Relaxed point defects in AgZn2GaS4 (I-42m)

Each is one defect in a periodic cell, named by the atoms that it adds and removes. Nearby atoms may have rearranged, and its site needn't be the most stable one. Unless it was free, the lattice is the bulk crystal's, which may come from another functional.

Zn in place of one S atom (Ag6Ga6S23Zn13, charge +2), relaxed in r2SCAN:
48
Lattice="2.7765 -8.3295 -5.3195 2.7765 8.3295 -5.3195 8.3295 -2.7765 5.3195" pbc="T T T"
Zn 5.57 -2.809 -7.966
S 6.835 -4.29 -6.69
S 9.825 -1.379 -6.681
S 4.315 -1.256 -6.712
Zn 7.02 1.491 -6.693
S 4.183 4.259 -6.684
Ga 5.533 -5.587 -5.367
Ag 2.812 -2.784 -5.327
Ag 8.298 -2.834 -5.291
Ga 5.463 -0.082 -5.186
S 12.392 -1.301 -3.961
S 9.794 1.233 -3.962
S 6.792 4.236 -3.965
S 4.265 6.837 -3.954
S 6.841 -6.778 -3.901
S 4.313 -4.266 -3.928
S 9.853 -4.244 -3.931
S 6.861 -1.296 -3.927
S 4.242 1.301 -3.921
Zn 5.917 -8.613 -2.976
Zn 2.503 -5.217 -2.97
Zn 2.726 -0.021 -2.673
Zn 11.052 2.786 -2.681
Zn 8.353 5.485 -2.676
Zn 8.407 -5.521 -2.644
Zn 11.089 -2.757 -2.623
Zn 5.547 -2.74 -2.616
Zn 8.31 0.006 -2.615
Zn 5.551 2.753 -2.627
S 9.62 -7.053 -1.373
S 7.052 -4.054 -1.413
S 4.037 -1.483 -1.375
S 9.6 -1.491 -1.37
S 1.466 1.471 -1.395
S 7.025 1.479 -1.352
S 9.609 4.039 -1.369
Ga 8.32 -8.351 -0.044
Ga 2.753 -2.795 -0.043
Ga 8.327 -2.767 0.013
Ag 5.513 0.007 0.034
Ag 11.05 -0.026 0.038
Ga 8.331 2.759 0.019
Ag 5.733 -5.384 0.179
S 9.603 -4.098 1.356
S 7.018 -1.503 1.38
S 9.617 1.494 1.407
Zn 8.317 -0.01 2.642
Ag 8.324 -2.793 5.299

Zn in place of one S atom (Ag6Ga6S23Zn13, charge +4), relaxed in r2SCAN:
48
Lattice="2.7765 -8.3295 -5.3195 2.7765 8.3295 -5.3195 8.3295 -2.7765 5.3195" pbc="T T T"
Zn 5.418 -0.22 -8.802
Zn 5.631 -3.061 -7.875
S 4.427 -1.148 -6.824
S 4.176 4.305 -6.673
S 6.932 -4.367 -6.592
S 9.921 -1.435 -6.613
Ga 5.565 -5.574 -5.256
Ag 8.322 -2.817 -5.272
Ag 2.809 -2.705 -5.299
Ag 2.775 2.77 -5.29
Ga 5.279 -0.284 -4.911
S 4.383 -4.116 -3.958
S 6.767 4.234 -3.969
S 9.864 -4.236 -3.913
S 6.918 -1.302 -3.893
S 9.852 1.223 -3.946
S 4.214 1.316 -3.883
S 6.833 -6.741 -3.785
S 12.407 -1.185 -3.804
S 4.378 6.755 -3.784
Zn 2.571 -4.967 -3.006
Zn 6.118 -8.652 -2.935
Zn 8.342 5.446 -2.724
Zn 8.411 -5.475 -2.595
Zn 10.892 -2.725 -2.555
Zn 2.736 -0.01 -2.587
Zn 8.33 0.063 -2.59
Zn 5.611 2.72 -2.603
Zn 5.634 -2.727 -2.517
S 9.689 -7.001 -1.37
S 1.525 1.546 -1.359
S 9.568 3.962 -1.395
S 7.083 -4.052 -1.339
S 4.092 -1.44 -1.333
S 9.575 -1.418 -1.298
S 7.017 1.444 -1.296
Ga 8.329 -8.261 -0.11
Ga 2.816 -2.809 -0.108
Ga 8.317 -2.738 0.049
Ga 8.309 2.733 0.056
Ag 5.484 0.043 0.167
Ag 5.8 -5.334 0.31
S 9.647 -4.035 1.381
S 7.026 -1.487 1.43
S 9.652 1.491 1.407
Zn 8.32 -5.518 2.6
Zn 8.345 0.019 2.632
Ag 7.915 -2.415 4.689

Zn in place of one S atom (Ag6Ga6S23Zn13, charge -2), relaxed in r2SCAN:
48
Lattice="2.7765 -8.3295 -5.3195 2.7765 8.3295 -5.3195 8.3295 -2.7765 5.3195" pbc="T T T"
Ag 5.525 0.072 -10.488
Zn 5.542 -2.66 -7.977
Zn 6.369 1.047 -7.249
S 9.87 -1.493 -6.965
S 6.829 -4.151 -6.69
S 4.467 -1.025 -6.738
S 4.189 4.27 -6.715
Ag 8.317 1.296 -5.745
Ga 10.811 0.054 -5.527
Ga 5.529 -5.467 -5.355
Ag 8.319 -2.579 -5.31
Ga 5.533 5.447 -5.299
Ag 2.83 2.747 -5.247
Ga 5.86 0.379 -4.976
S 12.163 -1.154 -4.159
S 6.941 -6.761 -4.137
S 6.878 4.047 -4.107
S 4.229 -4.134 -4.048
S 4.325 6.843 -3.981
S 9.818 -4.176 -3.937
S 9.778 1.312 -3.784
S 6.831 -1.367 -3.696
S 4.147 1.293 -3.684
Zn 2.61 -5.459 -2.887
Zn 8.351 5.325 -2.82
Zn 5.714 -8.233 -2.698
Zn 8.284 -5.479 -2.712
Zn 11.194 -2.695 -2.695
Zn 5.518 2.849 -2.62
Zn 11.087 2.833 -2.609
Zn 5.547 -2.902 -2.544
Zn 2.674 -0.045 -2.541
Zn 8.352 -0.048 -2.534
S 9.543 -6.983 -1.418
S 4.013 -1.563 -1.341
S 9.652 -1.548 -1.299
S 1.411 1.542 -1.346
S 7.044 1.528 -1.342
S 9.631 4.088 -1.308
S 6.955 -4.243 -1.241
Ag 11.207 -5.387 -0.253
Ag 5.595 -0.104 -0.062
Ga 8.315 -2.873 -0.02
Ga 8.31 2.808 0.043
S 9.64 -4.118 1.373
S 7.067 -1.554 1.361
S 9.611 1.523 1.41
Zn 8.26 0.03 2.661

Zn in place of one S atom (Ag6Ga6S23Zn13, charge -4), loosely relaxed in r2SCAN:
48
Lattice="2.7765 -8.3295 -5.3195 2.7765 8.3295 -5.3195 8.3295 -2.7765 5.3195" pbc="T T T"
Ag 5.619 0.115 -10.249
Zn 5.521 -2.683 -8.012
Zn 6.247 0.712 -7.595
S 9.888 -1.431 -6.86
S 4.137 4.277 -6.768
S 6.853 -4.184 -6.733
S 4.242 -1.255 -6.721
Ag 7.742 2.209 -6.116
Ga 5.564 -5.475 -5.365
Ga 10.862 0.026 -5.381
Ag 8.293 -2.6 -5.328
Ga 5.535 5.319 -5.303
Ga 5.947 0.356 -5.23
Ag 2.933 2.721 -5.209
S 6.972 -6.761 -4.145
S 4.299 -4.074 -4.128
S 9.811 -4.195 -3.969
S 12.214 -1.083 -3.988
S 9.605 1.448 -4.012
S 6.968 4.001 -4.027
S 4.384 6.666 -3.971
S 6.874 -1.329 -3.722
S 4.218 1.217 -3.702
Zn 8.294 -5.481 -2.722
Zn 11.199 -2.719 -2.704
Zn 10.961 2.763 -2.655
Zn 8.344 5.351 -2.716
Zn 5.607 -2.885 -2.593
Zn 8.408 0.015 -2.63
Zn 5.543 2.785 -2.623
Zn 3.038 -5.347 -2.473
Zn 2.72 -0.064 -2.529
Zn 5.736 -8.084 -2.435
S 9.486 -7.056 -1.462
S 4.029 -1.645 -1.356
S 9.698 -1.467 -1.337
S 1.414 1.505 -1.316
S 7.069 1.491 -1.311
S 7 -4.219 -1.241
S 9.675 4.119 -1.229
Ag 10.966 -5.48 -0.218
Ag 5.563 -0.155 -0.064
Ga 8.379 -2.831 -0.049
Ga 8.332 2.793 0.049
S 9.589 -4.1 1.443
S 7.061 -1.581 1.372
S 9.59 1.448 1.396
Zn 8.256 -0.025 2.677

Zn in place of one S atom (Ag6Ga6S23Zn13, charge +1, atomic moments summing to 0.6 μB), relaxed in r2SCAN:
48
Lattice="2.7765 -8.3295 -5.3195 2.7765 8.3295 -5.3195 8.3295 -2.7765 5.3195" pbc="T T T"
Zn 5.54 -2.759 -7.946
S 6.842 -4.249 -6.702
S 9.798 -1.327 -6.726
S 4.307 -1.243 -6.671
Zn 6.971 1.38 -6.727
S 4.219 4.231 -6.695
Ga 5.55 -5.554 -5.381
Ag 8.301 -2.778 -5.287
Ag 2.763 2.746 -5.26
Ga 5.52 5.528 -5.329
Ga 5.552 0.053 -5.196
S 6.937 -6.777 -4.038
S 4.309 -4.212 -3.999
S 9.78 1.208 -3.959
S 6.791 4.214 -3.954
S 9.85 -4.235 -3.945
S 6.834 -1.318 -3.881
S 12.395 -1.278 -3.946
S 4.284 6.854 -3.929
S 4.181 1.262 -3.835
Zn 5.816 -8.4 -2.914
Zn 2.65 -5.297 -2.916
Zn 8.38 -5.52 -2.674
Zn 11.048 2.746 -2.68
Zn 8.333 5.502 -2.679
Zn 5.541 -2.762 -2.627
Zn 11.123 -2.783 -2.618
Zn 8.303 -0.055 -2.613
Zn 2.697 -0.045 -2.623
Zn 5.504 2.735 -2.628
S 9.602 -7.051 -1.39
S 7.043 -4.077 -1.404
S 4.024 -1.521 -1.363
S 1.445 1.48 -1.365
S 7.049 1.489 -1.381
S 9.611 4.041 -1.379
S 9.625 -1.509 -1.35
Ga 8.317 -8.357 -0.048
Ag 11.094 -5.525 -0.047
Ga 8.333 -2.794 0.006
Ag 5.587 -0.055 -0.048
Ga 8.328 2.762 0.012
Ag 11.086 5.523 0.012
Ag 5.697 -5.432 0.159
S 9.585 -4.113 1.382
S 7.037 -1.518 1.381
S 9.621 1.502 1.401
Zn 8.323 -0.004 2.647

Zn in place of one S atom (Ag6Ga6S23Zn13, charge +3, atomic moments summing to 0.7 μB), loosely relaxed in r2SCAN:
48
Lattice="2.7765 -8.3295 -5.3195 2.7765 8.3295 -5.3195 8.3295 -2.7765 5.3195" pbc="T T T"
Zn 5.452 -0.204 -8.897
Zn 5.589 -3.007 -7.91
S 4.501 -1.086 -6.991
S 6.908 -4.324 -6.63
S 9.945 -1.377 -6.634
S 4.184 4.294 -6.648
Ga 5.589 -5.548 -5.263
Ag 8.302 -2.746 -5.331
Ag 2.794 2.712 -5.299
Ag 2.959 -2.572 -5.178
Ga 4.871 -0.69 -4.669
S 9.806 -4.233 -3.961
S 6.77 4.236 -3.952
S 4.403 -4.198 -3.874
S 6.91 -1.298 -3.903
S 9.847 1.225 -3.922
S 4.23 1.318 -3.869
S 4.425 6.769 -3.861
S 6.882 -6.73 -3.813
S 12.375 -1.157 -3.844
Zn 6.151 -8.654 -3.004
Zn 2.556 -5.016 -2.968
Zn 8.341 5.447 -2.718
Zn 8.433 -5.479 -2.57
Zn 10.914 -2.797 -2.576
Zn 8.31 0.011 -2.611
Zn 2.744 0.067 -2.583
Zn 5.592 2.699 -2.605
Zn 5.726 -2.736 -2.528
S 4.108 -1.457 -1.375
S 9.571 3.962 -1.382
S 9.758 -6.917 -1.291
S 7.093 -4.085 -1.289
S 9.594 -1.461 -1.32
S 7.027 1.432 -1.313
S 1.507 1.565 -1.327
Ga 8.345 -8.205 -0.1
Ga 2.849 -2.804 -0.119
Ga 8.329 -2.732 0.064
Ag 5.483 0.015 0.128
Ga 8.288 2.731 0.054
Ag 5.778 -5.354 0.346
S 9.609 -4.012 1.445
S 7.036 -1.466 1.449
S 9.653 1.472 1.362
Zn 8.317 -5.54 2.628
Zn 8.344 0.072 2.656
Ag 7.826 -2.331 4.656

Zn in place of one S atom (Ag6Ga6S23Zn13, charge -1, atomic moments summing to 0.6 μB), loosely relaxed in r2SCAN:
48
Lattice="2.7765 -8.3295 -5.3195 2.7765 8.3295 -5.3195 8.3295 -2.7765 5.3195" pbc="T T T"
Ag 5.523 -0.049 -10.581
Zn 5.569 -2.713 -8.008
Zn 6.192 0.762 -7.203
S 9.819 -1.294 -6.871
S 4.54 -0.996 -6.78
S 4.184 4.225 -6.794
S 6.85 -4.17 -6.669
Ag 7.801 1.972 -5.618
Ag 2.916 -2.567 -5.488
Ga 5.508 5.421 -5.362
Ga 5.554 -5.497 -5.347
Ag 8.346 -2.61 -5.322
Ag 2.866 2.724 -5.266
Ga 5.913 0.362 -4.805
S 6.923 -6.778 -4.055
S 12.304 -1.228 -4.081
S 6.87 4.108 -4.069
S 4.256 -4.156 -4.036
S 9.838 -4.202 -3.959
S 9.737 1.284 -4.039
S 4.322 6.777 -4.019
S 6.872 -1.412 -3.68
S 4.146 1.289 -3.66
Zn 2.769 -5.485 -2.822
Zn 8.295 5.469 -2.768
Zn 5.58 -8.169 -2.709
Zn 8.33 -5.489 -2.693
Zn 11.157 -2.735 -2.684
Zn 11.037 2.755 -2.736
Zn 8.416 -0.048 -2.602
Zn 5.533 2.836 -2.598
Zn 5.548 -2.902 -2.528
Zn 2.658 -0.05 -2.536
S 9.628 -6.976 -1.405
S 4.013 -1.566 -1.356
S 7.076 1.492 -1.376
S 9.597 4.053 -1.406
S 9.652 -1.551 -1.307
S 1.416 1.529 -1.326
S 6.953 -4.26 -1.248
Ga 8.258 -8.319 -0.134
Ag 5.567 -0.065 -0.067
Ga 8.293 -2.863 -0.013
Ga 8.335 2.78 0.012
S 9.629 -4.108 1.36
S 7.052 -1.521 1.358
S 9.636 1.502 1.388
Zn 8.303 0.015 2.649

Zn in place of one S atom (Ag6Ga6S23Zn13, charge -3, atomic moments summing to 0.6 μB), relaxed in r2SCAN:
48
Lattice="2.7765 -8.3295 -5.3195 2.7765 8.3295 -5.3195 8.3295 -2.7765 5.3195" pbc="T T T"
Ag 5.535 0.218 -10.298
Zn 5.551 -2.665 -7.998
Zn 6.426 1.036 -7.392
S 9.878 -1.613 -7.036
S 4.45 -1.024 -6.767
S 6.839 -4.166 -6.707
S 4.194 4.245 -6.731
Ag 8.282 1.433 -5.728
Ga 5.547 -5.48 -5.356
Ag 8.328 -2.567 -5.324
Ga 5.548 5.379 -5.311
Ag 2.848 2.727 -5.244
Ga 5.889 0.364 -5.082
S 12.015 -1.027 -4.21
S 6.915 3.941 -4.172
S 6.934 -6.76 -4.093
S 4.246 -4.13 -4.066
S 4.334 6.782 -4.022
S 9.827 -4.156 -3.934
S 6.86 -1.34 -3.711
S 4.182 1.262 -3.707
S 9.673 1.415 -3.595
Zn 2.555 -5.474 -2.938
Zn 8.351 5.219 -2.849
Zn 8.343 -5.493 -2.709
Zn 11.201 -2.631 -2.738
Zn 5.746 -8.308 -2.635
Zn 5.582 -2.895 -2.582
Zn 5.538 2.824 -2.63
Zn 2.704 -0.062 -2.547
Zn 8.317 -0.014 -2.451
Zn 11.047 2.852 -2.504
S 9.622 -6.976 -1.458
S 6.978 -4.245 -1.262
S 4.035 -1.6 -1.347
S 9.645 -1.558 -1.282
S 1.431 1.515 -1.339
S 6.984 1.539 -1.248
S 9.655 4.174 -1.212
Ga 7.822 -8.122 -0.334
Ag 11.204 -5.377 -0.268
Ga 8.338 -2.903 -0.006
Ag 5.556 -0.149 0.009
Ga 8.324 2.834 0.05
S 9.636 -4.147 1.413
S 7.077 -1.603 1.373
S 9.627 1.515 1.387
Zn 8.288 0.009 2.65

Zn in place of one Ag atom (Ag5Ga6S24Zn13, charge +1), loosely relaxed in r2SCAN:
48
Lattice="2.7765 -8.3295 -5.3195 2.7765 8.3295 -5.3195 8.3295 -2.7765 5.3195" pbc="T T T"
Zn 5.531 -2.773 -7.975
Zn 5.565 2.757 -7.974
S 6.779 -4.304 -6.707
S 4.272 -1.285 -6.696
S 9.794 -1.302 -6.717
S 6.833 1.288 -6.671
S 4.265 4.25 -6.712
Ga 5.515 -5.569 -5.286
Ag 8.286 -2.799 -5.343
Ga 5.542 0 -5.294
Ag 2.783 2.762 -5.325
Ag 8.327 2.785 -5.288
S 6.837 -6.853 -3.951
S 12.475 -1.381 -4.035
S 4.171 6.928 -4.026
S 4.246 -4.265 -3.929
S 9.809 -4.256 -3.946
S 6.836 -1.291 -3.934
S 4.256 1.291 -3.911
S 9.855 1.263 -3.931
S 6.815 4.311 -3.916
Zn 8.316 -5.553 -2.666
Zn 5.556 -2.783 -2.652
Zn 11.11 -2.803 -2.657
Zn 2.783 -0.026 -2.659
Zn 8.34 -0.02 -2.669
Zn 5.537 -8.304 -2.65
Zn 5.548 2.782 -2.647
S 9.609 -7.048 -1.386
S 7.039 -4.076 -1.378
S 4.075 -1.485 -1.363
S 9.636 -1.502 -1.393
S 7.106 1.537 -1.41
S 1.39 1.397 -1.309
S 9.708 4.138 -1.301
Ga 8.323 -8.344 -0.036
Ag 11.104 -5.557 -0.015
Ga 2.766 -2.768 -0.026
Ga 8.337 -2.785 -0.018
Ag 5.596 0.044 -0.042
Ga 8.341 2.789 0.035
S 9.626 -4.058 1.372
S 7.051 -1.481 1.351
S 9.626 1.476 1.385
Zn 8.359 -5.553 2.64
Zn 5.573 -2.745 2.641
Zn 8.3 0.003 2.645
Zn 8.324 -2.782 5.308

Zn in place of one Ga atom (Ag6Ga5S24Zn13, charge -1), relaxed in r2SCAN:
48
Lattice="2.7765 -8.3295 -5.3195 2.7765 8.3295 -5.3195 8.3295 -2.7765 5.3195" pbc="T T T"
Ag 5.544 -0.01 -10.62
Zn 5.518 -2.768 -7.983
S 6.826 -4.253 -6.694
S 4.252 -1.301 -6.747
S 9.817 -1.282 -6.719
S 6.848 1.286 -6.724
S 4.277 4.255 -6.707
Ga 5.543 -5.533 -5.317
Ag 8.313 -2.747 -5.313
Zn 5.547 -0.015 -5.315
Ga 11.095 -0.01 -5.32
Ag 8.31 2.749 -5.336
Ag 2.808 2.759 -5.305
Ga 5.554 5.542 -5.318
S 6.851 -6.834 -3.964
S 9.803 -4.275 -3.963
S 4.268 -4.243 -3.941
S 6.866 -1.293 -3.9
S 12.384 -1.278 -3.938
S 4.254 1.294 -3.906
S 9.823 1.281 -3.934
S 6.841 4.261 -3.934
S 4.275 6.828 -3.94
Zn 5.532 -8.294 -2.658
Zn 2.819 -5.575 -2.653
Zn 8.322 -5.551 -2.665
Zn 5.593 -2.757 -2.671
Zn 11.114 -2.813 -2.66
Zn 2.798 0.035 -2.662
Zn 8.336 -0.043 -2.657
Zn 5.508 2.765 -2.669
Zn 11.111 2.762 -2.651
Zn 8.324 5.549 -2.662
S 9.603 -7.049 -1.379
S 7.049 -4.076 -1.361
S 4.057 -1.507 -1.378
S 9.635 -1.512 -1.359
S 1.473 1.493 -1.362
S 7.047 1.491 -1.401
S 9.612 4.054 -1.374
Ag 11.111 -5.533 -0.036
Ga 8.348 -2.795 0.011
Ag 5.565 -0.01 -0.025
Ga 8.315 2.76 -0.005
S 9.627 -4.069 1.405
S 7.049 -1.498 1.38
S 9.606 1.472 1.362
Zn 8.326 0 2.666

Ga in place of one S atom (Ag6Ga7S23Zn12, charge +1), relaxed in r2SCAN:
48
Lattice="2.7765 -8.3295 -5.3195 2.7765 8.3295 -5.3195 8.3295 -2.7765 5.3195" pbc="T T T"
Zn 5.523 -2.705 -7.94
S 9.841 -1.361 -6.771
S 6.814 -4.201 -6.687
S 4.159 4.26 -6.662
S 4.261 -1.232 -6.628
Ga 7.201 1.138 -6.544
Ga 5.587 -5.583 -5.382
Ag 2.845 -2.859 -5.285
Ag 8.302 -2.719 -5.286
Ga 5.509 5.547 -5.317
Ag 2.782 8.251 -5.293
Ga 5.443 0.177 -5.173
S 7.049 -6.822 -4.159
S 9.839 -4.209 -3.965
S 12.399 -1.295 -3.953
S 9.784 1.176 -3.992
S 6.778 4.186 -3.987
S 4.351 -4.335 -3.882
S 6.766 -1.286 -3.912
S 4.322 6.867 -3.891
S 4.095 1.303 -3.77
Zn 2.445 -5.137 -3.021
Zn 5.846 -8.264 -2.86
Zn 8.378 -5.546 -2.729
Zn 11.02 2.753 -2.688
Zn 8.337 5.48 -2.717
Zn 11.108 -2.789 -2.608
Zn 5.547 -2.75 -2.614
Zn 8.267 -0.071 -2.648
Zn 2.646 -0.045 -2.59
Zn 5.468 2.77 -2.606
S 9.612 -7.042 -1.389
S 7.075 -4.078 -1.432
S 4.002 -1.527 -1.375
S 9.608 -1.498 -1.369
S 7.066 1.519 -1.427
S 9.611 4.051 -1.388
S 1.417 1.493 -1.338
Ag 5.687 -0.143 -0.155
Ga 8.33 -8.397 -0.091
Ga 8.359 -2.812 -0.002
Ga 8.317 2.78 0.001
Ag 11.035 -0.029 0.065
Ag 5.76 -5.392 0.189
S 9.603 -4.146 1.371
S 7.069 -1.538 1.374
S 9.607 1.539 1.408
Zn 8.328 0.008 2.642

Ga in place of one S atom (Ag6Ga7S23Zn12, charge +3), relaxed in r2SCAN:
48
Lattice="2.7765 -8.3295 -5.3195 2.7765 8.3295 -5.3195 8.3295 -2.7765 5.3195" pbc="T T T"
Zn 5.592 -2.835 -7.976
S 6.864 -4.295 -6.707
S 9.822 -1.396 -6.681
S 4.334 -1.231 -6.75
S 4.158 4.235 -6.681
Ga 5.528 -5.562 -5.431
Ga 11.062 -0.021 -5.362
Ga 5.521 5.48 -5.372
Ag 8.3 -2.852 -5.293
Ag 2.817 -2.732 -5.343
Ga 5.228 -0.303 -4.967
S 12.371 -1.302 -3.986
S 6.784 4.208 -3.952
S 4.257 6.799 -3.995
S 4.338 -4.268 -3.898
S 9.852 -4.231 -3.921
S 6.875 -1.315 -3.914
S 9.777 1.224 -3.935
S 4.189 1.297 -3.886
S 6.782 -6.735 -3.845
Zn 6.045 -8.796 -3.133
Zn 2.375 -5.128 -3.074
Zn 11.037 2.781 -2.666
Zn 8.469 -5.496 -2.597
Zn 11.065 -2.716 -2.625
Zn 2.681 -0.018 -2.616
Zn 8.291 0.024 -2.569
Zn 5.583 2.712 -2.61
Zn 8.344 5.444 -2.649
Zn 5.588 -2.7 -2.547
Ga 4.878 -6.244 -2.076
S 7.06 -4.064 -1.379
S 4.022 -1.488 -1.35
S 9.568 -1.505 -1.353
S 1.423 1.47 -1.359
S 9.594 4.006 -1.352
S 9.626 -7.05 -1.337
S 6.989 1.444 -1.283
Ag 11.012 -0.033 0.032
Ga 8.32 2.747 0.046
Ag 11.069 5.509 -0.006
Ga 8.325 -2.763 0.065
Ag 5.475 -0.037 0.098
Ag 5.702 -5.426 0.188
S 9.606 -4.105 1.385
S 7.006 -1.514 1.428
S 9.614 1.487 1.423
Zn 8.307 0.002 2.654

Ga in place of one S atom (Ag6Ga7S23Zn12, charge -1), loosely relaxed in r2SCAN:
48
Lattice="2.7765 -8.3295 -5.3195 2.7765 8.3295 -5.3195 8.3295 -2.7765 5.3195" pbc="T T T"
Ag 5.523 -0.039 -10.567
Zn 5.545 -2.713 -7.963
Ga 6.905 1.358 -6.77
S 6.825 -4.24 -6.704
S 9.909 -1.401 -6.748
S 4.324 -1.212 -6.682
S 4.124 4.336 -6.713
Ga 11.131 -0.078 -5.367
Ga 5.534 -5.528 -5.332
Ag 8.293 -2.709 -5.313
Ag 2.839 2.74 -5.262
Ga 5.437 5.547 -5.316
Ga 5.663 0.119 -5.195
S 6.95 -6.82 -4.102
S 4.228 -4.171 -4.07
S 9.851 -4.227 -3.964
S 9.773 1.186 -3.995
S 6.752 4.2 -3.98
S 12.427 -1.214 -3.913
S 4.318 6.878 -3.881
S 6.803 -1.375 -3.814
S 4.155 1.217 -3.791
Zn 8.352 -5.565 -2.758
Zn 5.48 -2.844 -2.656
Zn 11.19 -2.767 -2.669
Zn 11.016 2.76 -2.733
Zn 8.345 5.458 -2.725
Zn 5.735 -8.245 -2.569
Zn 2.813 -5.398 -2.558
Zn 2.675 -0.054 -2.582
Zn 8.314 -0.097 -2.645
Zn 5.468 2.728 -2.632
S 9.587 -7.063 -1.43
S 7.063 -4.103 -1.433
S 4.001 -1.559 -1.358
S 9.664 -1.511 -1.363
S 7.079 1.491 -1.422
S 9.62 4.044 -1.384
S 1.425 1.487 -1.345
Ag 11.06 -5.484 -0.141
Ag 5.597 -0.078 -0.115
Ga 8.344 -2.798 -0.045
Ga 8.325 2.765 -0.003
Ag 5.71 -5.398 0.175
S 7.047 -1.531 1.34
S 9.578 -4.099 1.355
S 9.624 1.501 1.383
Zn 8.329 -0.009 2.64

Ga in place of one S atom (Ag6Ga7S23Zn12, charge -3), loosely relaxed in r2SCAN:
48
Lattice="2.7765 -8.3295 -5.3195 2.7765 8.3295 -5.3195 8.3295 -2.7765 5.3195" pbc="T T T"
Ag 5.551 0.005 -10.542
Zn 5.515 -2.71 -7.967
Zn 5.559 2.789 -7.956
Zn 8.312 0.003 -7.949
S 9.845 -1.381 -6.792
Ga 7.017 1.477 -6.794
S 6.823 -4.237 -6.717
S 4.232 -1.286 -6.689
S 4.179 4.282 -6.742
Ga 10.992 -0.042 -5.368
Ga 5.758 0.159 -5.367
Ga 5.546 -5.503 -5.313
Ag 8.285 -2.696 -5.31
Ga 5.496 5.439 -5.312
Ag 2.889 2.75 -5.227
S 6.932 -6.817 -4.094
S 4.246 -4.151 -4.059
S 9.832 -4.229 -3.967
S 12.34 -1.226 -4.002
S 4.277 6.772 -3.976
S 9.815 1.285 -3.903
S 6.82 4.235 -3.875
S 6.813 -1.351 -3.804
S 4.215 1.199 -3.811
Zn 8.305 -5.54 -2.74
Zn 11.191 -2.757 -2.673
Zn 8.341 -0.049 -2.679
Zn 5.49 2.735 -2.655
Zn 11.064 2.785 -2.656
Zn 8.36 5.493 -2.675
Zn 5.542 -2.869 -2.623
Zn 2.747 -0.032 -2.571
S 9.529 -7.066 -1.434
S 9.701 -1.452 -1.365
S 7.067 1.483 -1.397
S 7.103 -4.094 -1.345
S 4.03 -1.583 -1.342
S 1.448 1.51 -1.347
S 9.625 4.06 -1.339
Ag 10.995 -5.521 -0.128
Ag 5.592 -0.091 -0.072
Ga 8.406 -2.775 -0.045
Ga 8.31 2.766 0.002
Ag 5.573 -5.516 0.052
S 9.608 -4.069 1.412
S 7.078 -1.529 1.364
S 9.604 1.481 1.373
Zn 8.306 0.009 2.665

Ga in place of one S atom (Ag6Ga7S23Zn12, charge +2, atomic moments summing to 0.6 μB), relaxed in r2SCAN:
48
Lattice="2.7765 -8.3295 -5.3195 2.7765 8.3295 -5.3195 8.3295 -2.7765 5.3195" pbc="T T T"
Zn 5.538 -2.761 -7.954
S 6.828 -4.243 -6.705
S 9.812 -1.363 -6.73
S 4.278 -1.24 -6.683
S 4.156 4.266 -6.688
Ga 7.38 1.107 -6.397
Ga 5.548 -5.574 -5.395
Ga 5.503 5.548 -5.357
Ag 2.823 -2.823 -5.301
Ag 8.287 -2.779 -5.293
Ga 5.434 -0.03 -5.142
S 6.95 -6.777 -4.045
S 12.387 -1.283 -3.969
S 9.772 1.202 -3.982
S 6.76 4.213 -3.979
S 4.337 -4.3 -3.912
S 9.836 -4.218 -3.949
S 6.827 -1.316 -3.882
S 4.167 1.295 -3.857
S 4.275 6.867 -3.936
Zn 2.429 -5.106 -3.071
Zn 5.912 -8.478 -2.996
Zn 8.396 -5.521 -2.679
Zn 11.034 2.802 -2.685
Zn 8.334 5.482 -2.713
Zn 5.53 -2.764 -2.608
Zn 11.089 -2.76 -2.628
Zn 2.687 -0.035 -2.632
Zn 8.296 -0.043 -2.598
Zn 5.503 2.742 -2.613
S 9.613 -7.04 -1.387
S 7.063 -4.059 -1.42
S 4.02 -1.504 -1.377
S 9.617 -1.493 -1.355
S 1.44 1.484 -1.382
S 7.045 1.497 -1.386
S 9.593 4.056 -1.386
Ga 8.326 -8.367 -0.08
Ag 5.592 -0.056 -0.054
Ga 8.342 -2.779 0.007
Ga 8.313 2.781 0.01
Ag 11.089 5.524 -0.018
Ag 11.041 -0.011 0.061
Ag 5.767 -5.337 0.222
S 9.605 -4.112 1.355
S 7.034 -1.516 1.377
S 9.602 1.526 1.402
Zn 8.318 0.004 2.636

Ga in place of one S atom (Ag6Ga7S23Zn12, charge -2, atomic moments summing to 0.5 μB), relaxed in r2SCAN:
48
Lattice="2.7765 -8.3295 -5.3195 2.7765 8.3295 -5.3195 8.3295 -2.7765 5.3195" pbc="T T T"
Ag 5.535 -0.01 -10.551
Zn 5.534 -2.714 -7.965
S 9.878 -1.395 -6.763
Ga 6.963 1.419 -6.782
S 6.823 -4.242 -6.71
S 4.266 -1.266 -6.685
S 4.152 4.302 -6.72
Ga 11.063 -0.063 -5.367
Ga 5.537 -5.518 -5.323
Ag 8.283 -2.704 -5.31
Ga 5.699 0.137 -5.298
Ga 5.468 5.493 -5.313
Ag 2.856 2.739 -5.243
S 6.941 -6.814 -4.099
S 4.247 -4.155 -4.062
S 9.839 -4.229 -3.968
S 12.38 -1.22 -3.954
S 9.807 1.242 -3.95
S 6.785 4.227 -3.922
S 4.302 6.829 -3.928
S 6.809 -1.35 -3.814
S 4.187 1.207 -3.804
Zn 8.325 -5.549 -2.747
Zn 11.189 -2.769 -2.67
Zn 8.333 -0.061 -2.667
Zn 11.051 2.773 -2.686
Zn 8.352 5.476 -2.697
Zn 5.641 -8.286 -2.596
Zn 2.803 -5.467 -2.602
Zn 5.531 -2.853 -2.641
Zn 2.722 -0.043 -2.572
Zn 5.479 2.732 -2.647
S 9.553 -7.065 -1.43
S 7.097 -4.091 -1.384
S 4.021 -1.579 -1.352
S 9.678 -1.485 -1.368
S 7.068 1.486 -1.409
S 9.624 4.051 -1.361
S 1.434 1.496 -1.349
Ag 11.022 -5.509 -0.126
Ag 5.587 -0.085 -0.09
Ga 8.377 -2.779 -0.038
Ga 8.316 2.765 -0.001
Ag 5.611 -5.482 0.071
S 9.594 -4.076 1.388
S 7.061 -1.526 1.355
S 9.612 1.491 1.38
Zn 8.314 0.003 2.656
